Relaxed structures from a DFT study of a Ga vacancy near the interface of Al2O3 on GaN(0001)

They can include metastable forms and reference structures, such as a clean host or a free molecule. Learned potentials proposed many of the starting structures, and made any amorphous part.

A periodic cell (Al52Ga74H4N75O79, charge -1, net moment 2 μB), relaxed in r2SCAN:
284
Lattice="11.4785 0 0 -0.4415 11.47 0 -0.3313 -0.3754 23.6772" pbc="T T T"
N 7.864 5.499 0.036
N 0.793 10.094 0.03
N 8.743 2.459 0.102
N 2.528 4.008 0.087
N 10.955 4.791 0.11
N 6.965 8.557 0.143
N 6.541 0.179 0.221
N 0.338 1.693 0.18
N 4.752 6.266 0.155
N 1.687 7.068 0.241
N 3.908 9.371 0.182
N 10.048 7.835 0.284
N 9.152 10.889 0.277
Ga 5.16 1.488 0.671
Ga 2.16 2.196 0.7
Ga 7.358 3.74 0.669
Ga 4.315 4.476 0.749
Ga 2.546 10.631 0.737
Ga 8.301 0.738 0.843
Ga 10.477 3.016 0.757
Ga 1.224 5.25 0.792
Ga 9.58 6.007 0.795
Ga 6.556 6.754 0.764
Ga 3.487 7.577 0.806
Ga 0.345 8.363 0.823
Ga 5.673 9.834 0.816
Ga 10.965 11.343 0.786
Ga 8.686 9.084 0.878
N 5.19 1.456 2.658
N 2.116 2.216 2.666
N 10.505 2.985 2.708
N 7.399 3.741 2.667
N 4.312 4.503 2.708
N 1.232 5.277 2.732
N 9.616 6.027 2.743
N 6.533 6.8 2.721
N 3.443 7.575 2.741
N 2.545 10.637 2.7
N 10.957 11.39 2.728
N 8.29 0.707 2.768
N 0.359 8.345 2.756
N 8.727 9.103 2.798
N 5.655 9.87 2.75
Ga 3.437 0.953 3.337
Ga 5.644 3.23 3.333
Ga 6.512 0.2 3.364
Ga 0.358 1.715 3.351
Ga 8.732 2.499 3.365
Ga 2.553 3.991 3.356
Ga 10.947 4.762 3.378
Ga 7.843 5.512 3.353
Ga 4.767 6.287 3.355
Ga 1.679 7.058 3.384
Ga 10.064 7.815 3.38
Ga 6.959 8.581 3.398
Ga 3.876 9.37 3.359
Ga 0.8 10.128 3.391
Ga 9.182 10.899 3.385
N 6.523 0.202 5.311
N 3.431 0.964 5.291
N 0.355 1.72 5.304
N 8.746 2.491 5.319
N 5.648 3.247 5.291
N 2.547 4.005 5.31
N 10.95 4.766 5.324
N 7.851 5.535 5.3
N 4.766 6.309 5.303
N 1.673 7.062 5.326
N 10.068 7.826 5.325
N 6.97 8.606 5.336
N 3.877 9.376 5.303
N 0.792 10.13 5.331
N 9.187 10.904 5.327
Ga 5.192 1.471 5.95
Ga 4.317 4.523 5.933
Ga 3.44 7.589 5.947
Ga -0.086 -0.056 5.972
Ga 8.294 0.703 5.96
Ga 2.111 2.227 5.976
Ga 10.516 2.986 5.98
Ga 7.412 3.759 5.951
Ga 1.23 5.281 5.986
Ga 9.617 6.037 5.951
Ga 6.535 6.814 5.952
Ga 0.354 8.34 5.97
Ga 8.75 9.114 5.957
Ga 5.64 9.889 5.958
Ga 2.562 10.654 5.954
N -0.076 -0.054 7.916
N 8.3 0.696 7.91
N 5.184 1.481 7.893
N 2.104 2.233 7.934
N 10.525 2.98 7.937
N 7.421 3.767 7.896
N 4.313 4.544 7.874
N 1.218 5.286 7.937
N 9.617 6.037 7.89
N 6.552 6.838 7.891
N 3.44 7.609 7.88
N 0.358 8.343 7.918
N 8.772 9.124 7.898
N 5.642 9.907 7.902
N 2.562 10.664 7.89
Ga 8.744 2.482 8.54
Ga 5.639 3.269 8.506
Ga 4.771 6.338 8.502
Ga 10.082 7.814 8.537
Ga 6.992 8.641 8.513
Ga 3.869 9.387 8.542
Ga 0.806 10.12 8.539
Ga 6.518 0.229 8.553
Ga 3.429 0.964 8.588
Ga 0.358 1.7 8.632
Ga 2.566 4.02 8.566
Ga 10.919 4.781 8.582
Ga 7.857 5.556 8.56
Ga 1.689 7.087 8.604
Ga 9.206 10.905 8.568
N 5.64 3.296 10.427
N 4.806 6.363 10.419
N 9.843 7.709 10.434
N 7 8.698 10.442
N 0.884 10.33 10.433
N 6.498 0.277 10.5
N 3.418 0.982 10.542
N 8.745 2.484 10.476
N 2.594 4.016 10.525
N 7.829 5.553 10.518
N 1.775 7.019 10.489
N 3.87 9.408 10.485
N 9.229 10.92 10.519
N 0.354 1.685 10.628
N 10.888 4.772 10.554
Ga 1.22 5.32 11.038
Ga 10.481 2.968 11.143
Ga 7.397 3.749 11.057
Ga 4.375 4.603 11.069
Ga 6.532 6.896 11.076
Ga 3.451 7.618 11.103
Ga 8.78 9.158 11.113
Ga 5.646 9.944 11.053
Ga 8.288 0.703 11.167
Ga 5.166 1.564 11.169
Ga 2.131 2.265 11.227
Ga 2.586 10.655 11.225
Ga -0.069 -0.156 11.3
Ga 9.56 6.01 11.311
H 8.33 0.643 12.701
O 6.646 7.399 12.84
O 4.841 1.962 12.938
O 7.326 3.4 12.885
O 4.769 4.791 12.918
O 1.071 5.07 12.863
O 3.911 7.504 12.894
O 9.117 8.987 12.923
O 5.386 9.978 12.876
O 1.834 2.506 13.08
O 10.379 3.026 13.077
O 9.04 6.106 13.141
O -0.189 10.782 13.075
O 2.607 10.909 13.102
O 0.197 7.887 13.617
Al 5.611 3.335 13.746
Al 8.208 7.688 13.689
Al 0.475 3.635 13.816
Al 5.335 8.351 13.805
Al 8.725 2.898 13.886
Al 4.016 6.066 13.935
Al 4.214 10.845 13.916
Al 0.824 6.389 14.022
Al 10.665 9.276 13.988
Al 1.612 -0.19 14.314
Al 2.809 2.5 14.582
O 8.638 1.321 14.748
O 2.441 6.152 14.81
O -0.329 5.19 14.854
Al 9.295 5.705 14.936
O 6.966 8.617 14.874
O 5.496 0.453 15.011
O 4.122 3.65 15.017
O 4.258 9.391 14.961
O 0.358 0.923 15.086
O 5.102 6.85 15.054
O 6.626 2.956 15.24
O 8.956 3.98 15.218
O 9.449 7.542 15.163
O 9.486 10.224 15.208
O 2.985 0.857 15.265
O 0.808 9.886 15.343
Al 10.131 0.493 15.359
O 1.335 3.226 15.419
Al 7 1.152 15.579
O 7.481 5.879 15.735
Al 7.994 9.614 15.942
Al 6.501 7.307 16.137
Al 7.443 4.173 16.335
Al 4.464 0.841 16.493
Al 2.396 6.456 16.548
O 7.268 11.079 16.535
Al 0.6 1.955 16.63
Al -0.187 4.981 16.634
Al 4.038 9.129 16.643
Al 4.355 3.97 16.751
O 10.321 1.334 16.888
O 2.539 8.197 16.86
Al 0.994 9.197 16.904
O 9.721 5.783 17.009
O 0.758 6.339 17.01
Al 9.584 7.571 17.027
O 7.948 8.29 17.143
O 6.13 1.403 17.203
O 3.817 2.377 17.299
O 5.921 4.48 17.425
O 5.295 8.03 17.351
O 10.793 8.838 17.421
O 3.94 10.735 17.441
O -0.112 3.477 17.54
O 3.264 5.219 17.463
O 8.494 3.768 17.81
Al 9.584 2.425 18.035
Al 7.15 0.342 18.06
O 1.495 1.381 18.113
O 1.569 9.868 18.514
Al 9.057 5.32 18.711
O 8.482 1.163 18.771
Al 3.299 2.321 18.98
O 9.696 7.212 19.027
Al 5.061 7.664 19.065
Al 10.267 9.264 19.1
Al 1.517 -0.016 19.22
Al 5.888 4.625 19.237
O 5.895 10.764 19.224
O 2.114 3.666 19.347
Al 4.074 10.643 19.337
O -0.636 10.987 19.307
Al 0.295 3.431 19.41
Al 2.922 5.308 19.383
O 3.741 8.801 19.437
O 8.682 10.097 19.355
O 10.557 2.154 19.543
O 10.697 4.927 19.499
O 4.647 6.004 19.472
O 1.683 6.635 19.501
O 3.39 0.606 19.603
Al 9.85 0.462 19.677
O 4.794 3.263 19.7
O 7.536 5.197 19.724
Al 1.938 8.438 19.66
Al -0.189 6.649 19.809
Al 7.106 9.662 19.843
O 6.492 8.07 19.937
O 0.113 8.492 20.083
O 1.567 -0.267 21.145
O 0.536 3.594 21.329
O 3.039 5.117 21.312
O 3.975 10.624 21.32
O 9.31 0.611 21.413
O 6.724 2.074 21.352
O 5.809 4.762 21.536
O 2.034 8.662 21.479
O 3.396 2.278 21.564
Al 5.234 2.93 21.567
O 8.959 3.848 21.584
O 10.795 6.318 21.563
O 7.23 9.75 21.62
Al 3.162 0.454 21.674
Al 7.605 5.126 21.655
O 8.023 6.917 21.729
O 4.826 7.644 21.75
O 10.022 9.259 21.743
Al 0.466 9.595 21.758
Al 8.347 2.122 21.888
Al 2.231 3.632 21.881
Al 10.607 4.517 21.896
Al 6.629 8.063 21.882
Al 4.477 5.893 21.963
Al 3.664 9.007 22.004
Al 9.633 7.521 22.134
Al 8.751 10.465 22.137
H -0.01 1.299 22.836
H 6.243 -0.221 22.877
H 1.35 6.719 22.898
N 5.26 2.868 23.649
N 3.094 0.513 23.65

A periodic cell (Al52Ga74H4N75O79, charge +3), relaxed in r2SCAN:
284
Lattice="11.4785 0 0 -0.4415 11.47 0 -0.3313 -0.3754 23.6772" pbc="T T T"
N 7.86 5.504 0.05
N 0.795 10.096 0.047
N 8.739 2.468 0.111
N 2.527 4.013 0.086
N 10.95 4.796 0.13
N 6.537 0.184 0.228
N 0.336 1.7 0.188
N 4.749 6.27 0.164
N 6.963 8.561 0.158
N 3.906 9.374 0.188
N 1.683 7.073 0.26
N 10.045 7.839 0.309
N 9.152 10.896 0.294
Ga 5.158 1.494 0.661
Ga 2.159 2.203 0.686
Ga 7.353 3.744 0.661
Ga 4.312 4.478 0.742
Ga 2.548 10.637 0.727
Ga 8.295 0.747 0.834
Ga 10.472 3.018 0.754
Ga 1.224 5.249 0.784
Ga 9.572 6.01 0.795
Ga 6.552 6.757 0.757
Ga 3.487 7.582 0.796
Ga 0.342 8.368 0.827
Ga 5.67 9.842 0.807
Ga 10.965 11.351 0.777
Ga 8.68 9.092 0.876
N 5.184 1.462 2.665
N 2.11 2.221 2.671
N 10.498 2.989 2.72
N 7.392 3.743 2.679
N 4.305 4.506 2.718
N 1.226 5.274 2.739
N 6.526 6.801 2.731
N 3.443 7.579 2.748
N 2.544 10.643 2.708
N 10.951 11.4 2.736
N 8.28 0.716 2.773
N 9.608 6.027 2.766
N 0.353 8.347 2.787
N 8.717 9.108 2.818
N 5.647 9.877 2.757
Ga 6.503 0.208 3.346
Ga 3.432 0.962 3.317
Ga 0.354 1.726 3.333
Ga 5.637 3.233 3.32
Ga 2.549 3.991 3.341
Ga 7.828 5.51 3.336
Ga 4.762 6.285 3.338
Ga 1.687 7.048 3.349
Ga 3.871 9.374 3.337
Ga 8.723 2.506 3.354
Ga 10.944 4.76 3.358
Ga 10.047 7.815 3.353
Ga 6.94 8.581 3.372
Ga 0.799 10.146 3.358
Ga 9.171 10.914 3.351
N 6.511 0.209 5.314
N 3.42 0.972 5.298
N 0.347 1.729 5.315
N 8.737 2.499 5.333
N 5.635 3.249 5.301
N 2.534 4.006 5.322
N 10.945 4.763 5.339
N 7.832 5.532 5.312
N 4.76 6.309 5.311
N 1.683 7.046 5.319
N 6.945 8.603 5.336
N 3.867 9.378 5.312
N 0.786 10.15 5.338
N 9.171 10.92 5.323
N 10.046 7.824 5.363
Ga 0.374 8.338 5.824
Ga 11.368 -0.035 5.917
Ga 8.273 0.717 5.937
Ga 5.181 1.476 5.932
Ga 7.393 3.755 5.942
Ga 4.307 4.522 5.915
Ga 9.592 6.002 5.893
Ga 6.522 6.811 5.938
Ga 3.448 7.588 5.914
Ga 8.703 9.145 5.874
Ga 5.63 9.901 5.93
Ga 2.571 10.668 5.91
Ga 2.104 2.231 5.965
Ga 10.503 2.983 5.969
Ga 1.223 5.272 5.959
N 0.363 8.342 7.836
N -0.099 -0.053 7.927
N 8.29 0.697 7.91
N 5.16 1.475 7.893
N 2.09 2.241 7.948
N 7.407 3.769 7.913
N 4.292 4.546 7.873
N 9.598 6.038 7.92
N 6.538 6.836 7.906
N 3.427 7.609 7.892
N 8.737 9.141 7.889
N 5.636 9.912 7.892
N 2.546 10.661 7.913
N 10.519 2.986 7.957
N 1.196 5.303 7.974
Ga 10.054 7.838 8.103
Ga 0.782 10.131 8.281
Ga 6.502 0.238 8.533
Ga 8.731 2.48 8.526
Ga 5.611 3.264 8.485
Ga 4.76 6.321 8.492
Ga 1.683 7.088 8.461
Ga 6.957 8.636 8.489
Ga 3.883 9.391 8.519
Ga 9.177 10.914 8.547
Ga 3.413 0.976 8.588
Ga 0.355 1.707 8.625
Ga 2.558 4.024 8.562
Ga 10.898 4.775 8.587
Ga 7.827 5.55 8.563
N 5.577 3.284 10.412
N 4.749 6.367 10.42
N 6.983 8.678 10.431
N 6.488 0.296 10.489
N 3.344 0.929 10.548
N 8.745 2.482 10.475
N 2.53 4.096 10.529
N 7.813 5.554 10.542
N 3.916 9.424 10.454
N 9.247 10.885 10.498
N 0.361 1.583 10.629
N 10.856 4.781 10.58
N 1.619 7.356 10.579
N 0.626 8.376 10.628
N 0.926 9.609 10.695
Ga 7.328 3.692 11.04
Ga 4.344 4.598 11.1
Ga 1.158 5.369 11.085
Ga 6.491 6.878 11.108
Ga 3.529 7.687 11.137
Ga 5.638 9.982 11.063
Ga 8.252 0.74 11.174
Ga 5.115 1.547 11.171
Ga 2.113 2.272 11.246
Ga 10.492 2.875 11.176
Ga 8.519 9.351 11.259
Ga 2.639 10.598 11.266
Ga -0.533 11.238 11.336
Ga 9.429 5.611 11.539
H 8.358 0.486 12.685
O 6.67 7.407 12.835
O 9.207 8.791 12.796
O 4.789 1.974 12.921
O 7.32 3.369 12.854
O 4.798 4.8 12.914
O 1.082 5.091 12.874
O 3.933 7.523 12.904
O 5.394 9.991 12.876
O -0.135 10.704 13.032
O 1.827 2.51 13.064
O 10.363 3.057 13.066
O 2.621 10.847 13.101
O 9.008 6.007 13.236
O 0.245 7.815 13.495
Al 8.218 7.632 13.74
Al 5.601 3.315 13.768
Al 5.369 8.373 13.848
Al 8.685 2.908 13.937
Al 0.483 3.635 13.852
Al 4.062 6.073 13.949
Al 4.22 10.863 13.96
Al 0.858 6.37 14.103
Al 10.751 9.171 14.075
Al 1.192 11.223 14.343
Al 2.836 2.45 14.565
O 8.657 1.288 14.687
O 2.501 6.134 14.808
O -0.292 5.137 14.872
O 7.017 8.619 14.852
O 5.535 0.486 14.998
O 4.152 3.607 15.008
O 5.154 6.868 15.044
O 4.31 9.409 14.986
O 0.388 0.855 15.085
Al 9.335 5.685 15.063
O 9.538 7.563 15.135
O 9.482 10.212 15.109
O 3.032 0.781 15.213
O 6.694 2.952 15.199
Al 10.144 0.484 15.347
O 8.98 3.964 15.257
O 0.759 9.764 15.287
O 1.375 3.169 15.399
Al 7.046 1.141 15.583
O 7.523 5.895 15.735
Al 8.028 9.623 15.941
Al 6.535 7.316 16.171
Al 7.445 4.173 16.355
Al 4.514 0.846 16.512
Al 2.451 6.491 16.544
O 7.316 11.09 16.534
Al 0.618 1.959 16.639
Al -0.124 5.022 16.676
Al 4.084 9.154 16.68
O 10.323 1.4 16.833
Al 4.341 3.961 16.755
O 0.761 6.479 16.838
O 2.591 8.224 16.836
Al 0.998 9.14 16.905
O 9.759 5.795 16.982
Al 9.615 7.585 17.074
O 7.973 8.282 17.113
O 6.177 1.42 17.19
O 3.825 2.36 17.286
O 5.919 4.483 17.399
O 3.237 5.206 17.45
O 5.327 8.033 17.361
O 10.775 8.891 17.419
O -0.03 3.51 17.539
O 3.979 10.757 17.454
O 8.511 3.794 17.816
Al 9.588 2.438 18.036
Al 7.176 0.349 18.072
O 1.519 1.362 18.087
O 1.565 9.853 18.492
Al 9.063 5.33 18.728
O 8.509 1.173 18.765
Al 3.309 2.317 18.98
O 9.702 7.205 18.999
Al 5.073 7.671 19.085
Al 10.285 9.313 19.11
Al 1.537 -0.021 19.211
Al 5.889 4.631 19.23
O 5.915 10.78 19.234
O -0.623 11.018 19.309
Al 0.31 3.452 19.422
O 2.13 3.66 19.363
Al 2.923 5.312 19.394
O 4.646 6.006 19.45
O 1.668 6.639 19.446
O 3.748 8.812 19.43
O 8.691 10.111 19.366
Al 4.099 10.654 19.366
O 10.575 2.175 19.525
O 10.717 4.95 19.47
O 3.396 0.604 19.607
Al 9.867 0.489 19.697
O 4.802 3.263 19.683
O 7.533 5.21 19.72
Al 1.943 8.442 19.66
Al -0.194 6.664 19.832
O 6.506 8.085 19.947
Al 7.119 9.679 19.868
O 0.109 8.5 20.084
O 1.58 -0.278 21.145
O 0.532 3.614 21.334
O 3.033 5.138 21.311
O 3.984 10.626 21.329
O 9.324 0.627 21.427
O 6.726 2.076 21.356
O 5.806 4.765 21.536
O 2.035 8.647 21.48
O 3.405 2.285 21.566
Al 5.236 2.933 21.557
O 8.96 3.859 21.587
O 10.786 6.322 21.572
O 7.238 9.759 21.641
Al 3.166 0.459 21.671
Al 7.602 5.133 21.65
O 8.024 6.921 21.743
O 4.831 7.646 21.751
O 10.031 9.265 21.762
Al 0.472 9.595 21.763
Al 8.347 2.132 21.891
Al 2.235 3.639 21.869
Al 10.604 4.522 21.917
Al 6.633 8.07 21.886
Al 4.477 5.897 21.969
Al 3.665 9.007 22.004
Al 8.761 10.476 22.146
Al 9.63 7.53 22.151
H -0.017 1.307 22.843
H 6.24 -0.216 22.882
H 1.343 6.729 22.916
N 3.093 0.52 23.656
N 5.259 2.873 23.659

A periodic cell (Al52Ga74H4N75O79, charge +1), relaxed in r2SCAN:
284
Lattice="11.4785 0 0 -0.4415 11.47 0 -0.3313 -0.3754 23.6772" pbc="T T T"
N 7.858 5.501 0.042
N 0.791 10.096 0.039
N 8.74 2.464 0.112
N 2.521 4.012 0.093
N 10.951 4.793 0.13
N 6.537 0.182 0.229
N 0.333 1.697 0.195
N 4.745 6.269 0.164
N 6.96 8.559 0.15
N 3.901 9.372 0.189
N 1.681 7.069 0.255
N 10.043 7.836 0.294
N 9.151 10.894 0.285
Ga 5.156 1.491 0.67
Ga 2.156 2.2 0.702
Ga 7.353 3.743 0.67
Ga 2.541 10.634 0.738
Ga 8.298 0.741 0.843
Ga 10.472 3.018 0.769
Ga 4.309 4.476 0.75
Ga 1.219 5.251 0.803
Ga 9.571 6.008 0.799
Ga 6.552 6.755 0.764
Ga 3.481 7.579 0.808
Ga 0.34 8.366 0.826
Ga 5.668 9.837 0.813
Ga 10.963 11.346 0.79
Ga 8.681 9.089 0.876
N 5.183 1.459 2.666
N 2.109 2.22 2.679
N 10.501 2.99 2.728
N 7.393 3.743 2.679
N 4.302 4.504 2.719
N 6.527 6.798 2.729
N 2.538 10.641 2.712
N 10.953 11.393 2.741
N 8.287 0.71 2.776
N 1.222 5.281 2.753
N 9.607 6.026 2.753
N 3.434 7.578 2.754
N 0.351 8.347 2.769
N 8.719 9.107 2.803
N 5.648 9.874 2.755
Ga 3.431 0.957 3.335
Ga 5.638 3.232 3.329
Ga 4.76 6.287 3.347
Ga 6.507 0.204 3.356
Ga 0.351 1.717 3.355
Ga 8.725 2.502 3.366
Ga 2.545 3.994 3.357
Ga 10.936 4.767 3.389
Ga 7.837 5.512 3.356
Ga 1.67 7.062 3.384
Ga 10.05 7.814 3.366
Ga 6.95 8.582 3.386
Ga 3.871 9.375 3.35
Ga 0.793 10.13 3.389
Ga 9.177 10.902 3.381
N 6.52 0.208 5.311
N 3.422 0.967 5.305
N 0.348 1.721 5.325
N 8.743 2.493 5.331
N 5.639 3.248 5.299
N 2.532 4.011 5.328
N 7.846 5.535 5.318
N 4.752 6.309 5.309
N 10.046 7.822 5.319
N 6.957 8.603 5.332
N 3.871 9.382 5.311
N 9.187 10.904 5.337
N 10.937 4.777 5.358
N 1.658 7.07 5.35
N 0.784 10.125 5.351
Ga 5.189 1.47 5.943
Ga 7.404 3.756 5.948
Ga 4.309 4.521 5.924
Ga 6.524 6.812 5.937
Ga 3.438 7.597 5.922
Ga 0.309 8.336 5.946
Ga 8.736 9.11 5.938
Ga 5.642 9.896 5.937
Ga 2.557 10.657 5.939
Ga 11.388 -0.055 5.966
Ga 8.291 0.704 5.95
Ga 2.103 2.231 5.977
Ga 10.507 2.989 5.983
Ga 1.219 5.286 5.979
Ga 9.6 6.054 5.972
N 8.309 0.695 7.909
N 5.178 1.471 7.897
N 7.412 3.755 7.905
N 4.298 4.54 7.875
N 9.592 6.066 7.939
N 6.526 6.83 7.887
N 3.426 7.622 7.889
N 0.275 8.331 7.93
N 8.74 9.124 7.876
N 5.642 9.916 7.886
N 2.552 10.661 7.911
N -0.055 -0.073 7.951
N 2.097 2.248 7.951
N 10.531 2.988 7.958
N 1.208 5.322 7.988
Ga 0.813 10.085 8.449
Ga 6.527 0.231 8.548
Ga 8.744 2.475 8.539
Ga 5.626 3.261 8.496
Ga 7.826 5.545 8.549
Ga 4.757 6.325 8.48
Ga 1.663 7.135 8.456
Ga 6.967 8.635 8.487
Ga 3.895 9.405 8.523
Ga 9.198 10.888 8.544
Ga 3.424 0.976 8.576
Ga 0.359 1.697 8.637
Ga 2.558 4.033 8.567
Ga 10.89 4.795 8.584
Ga 9.977 7.836 8.685
N 5.602 3.282 10.421
N 4.737 6.362 10.407
N 7.02 8.656 10.414
N 6.529 0.281 10.502
N 3.376 0.963 10.537
N 8.762 2.452 10.479
N 2.535 4.11 10.532
N 7.776 5.524 10.514
N 3.955 9.441 10.463
N 9.275 10.802 10.483
N 0.367 1.597 10.636
N 10.859 4.811 10.568
N 1.592 7.423 10.572
N 0.948 9.683 10.56
N 0.687 8.42 10.898
Ga 8.904 8.939 10.942
Ga 7.374 3.694 11.05
Ga 4.357 4.593 11.09
Ga 1.153 5.391 11.076
Ga 6.5 6.887 11.068
Ga 3.561 7.703 11.109
Ga 5.745 9.948 11.073
Ga 8.341 0.64 11.165
Ga 5.165 1.543 11.171
Ga 2.112 2.283 11.234
Ga 10.49 2.921 11.162
Ga 2.682 10.642 11.226
Ga 9.461 5.94 11.337
Ga -0.508 11.193 11.305
H 8.434 0.551 12.691
O 6.626 7.402 12.819
O 9.197 8.868 12.781
O 4.811 1.959 12.925
O 7.321 3.361 12.868
O 4.787 4.795 12.913
O 1.098 5.103 12.871
O 3.885 7.511 12.892
O 5.375 9.985 12.872
O -0.146 10.718 13.042
O 1.841 2.528 13.063
O 10.39 3.034 13.068
O 9.013 6.077 13.136
O 2.611 10.868 13.072
O 0.254 7.848 13.571
Al 8.203 7.69 13.657
Al 5.609 3.317 13.755
Al 0.486 3.642 13.83
Al 5.342 8.37 13.822
Al 8.723 2.902 13.891
Al 4.038 6.065 13.94
Al 4.21 10.866 13.936
Al 10.683 9.201 13.99
Al 0.854 6.374 14.094
Al 1.176 11.236 14.319
Al 2.827 2.468 14.566
O 8.65 1.315 14.716
O -0.314 5.156 14.849
O 2.484 6.13 14.824
O 6.992 8.628 14.834
O 5.527 0.468 15.001
O 4.138 3.627 15.004
Al 9.3 5.712 14.961
O 5.125 6.875 15.033
O 4.269 9.406 14.967
O 0.376 0.885 15.069
O 9.495 7.566 15.116
O 9.475 10.218 15.117
O 3.023 0.802 15.209
O 6.649 2.956 15.226
O 8.959 3.987 15.206
Al 10.139 0.485 15.336
O 0.789 9.823 15.314
O 1.361 3.189 15.402
Al 7.029 1.154 15.581
O 7.494 5.892 15.712
Al 8.009 9.625 15.917
Al 6.522 7.321 16.134
Al 7.445 4.181 16.33
Al 4.498 0.837 16.497
O 7.3 11.088 16.528
Al 0.608 1.951 16.624
Al -0.178 4.999 16.646
Al 2.423 6.466 16.559
Al 4.352 3.96 16.747
Al 4.055 9.139 16.657
O 10.325 1.357 16.85
O 0.749 6.406 16.903
O 2.563 8.204 16.853
Al 0.996 9.172 16.901
O 9.724 5.798 16.97
Al 9.6 7.585 17.026
O 7.959 8.289 17.1
O 6.155 1.406 17.197
O 3.821 2.361 17.279
O 5.313 8.033 17.345
O 5.921 4.485 17.405
O 10.779 8.871 17.409
O 3.957 10.743 17.444
O -0.08 3.488 17.525
O 3.251 5.202 17.458
O 8.508 3.782 17.793
Al 9.592 2.431 18.023
Al 7.169 0.341 18.062
O 1.511 1.365 18.086
O 1.565 9.86 18.501
Al 9.055 5.331 18.703
O 8.498 1.171 18.761
Al 3.295 2.315 18.965
O 9.694 7.212 18.996
Al 5.066 7.668 19.066
Al 10.27 9.286 19.097
Al 1.524 -0.02 19.212
Al 5.885 4.629 19.226
O 5.904 10.773 19.227
O 2.115 3.659 19.348
Al 4.084 10.648 19.35
O -0.632 11.001 19.305
Al 0.296 3.449 19.412
Al 2.924 5.304 19.39
O 3.744 8.806 19.429
O 8.681 10.104 19.355
O 10.57 2.165 19.526
O 10.706 4.946 19.456
O 4.646 6.007 19.455
O 1.674 6.633 19.463
O 3.39 0.606 19.603
Al 9.858 0.478 19.684
O 4.788 3.266 19.684
O 7.534 5.198 19.714
Al 1.939 8.438 19.656
Al -0.198 6.657 19.812
O 6.495 8.08 19.939
Al 7.109 9.672 19.858
O 0.106 8.492 20.076
O 1.57 -0.272 21.144
O 0.529 3.614 21.329
O 3.035 5.125 21.311
O 3.974 10.624 21.324
O 9.314 0.62 21.418
O 6.723 2.081 21.355
O 5.803 4.765 21.534
O 2.03 8.652 21.476
O 3.397 2.283 21.57
Al 5.229 2.934 21.56
O 8.96 3.854 21.587
Al 7.601 5.129 21.649
O 10.781 6.314 21.559
O 7.234 9.754 21.631
Al 3.16 0.458 21.675
O 8.019 6.918 21.732
O 4.824 7.645 21.752
O 10.025 9.261 21.75
Al 0.466 9.595 21.76
Al 8.344 2.128 21.894
Al 2.227 3.636 21.881
Al 10.603 4.519 21.922
Al 6.626 8.066 21.884
Al 4.473 5.896 21.971
Al 3.659 9.006 22.006
Al 9.628 7.524 22.141
Al 8.756 10.471 22.142
H 6.24 -0.217 22.884
H -0.019 1.304 22.851
H 1.344 6.717 22.911
N 3.089 0.517 23.658
N 5.256 2.872 23.658
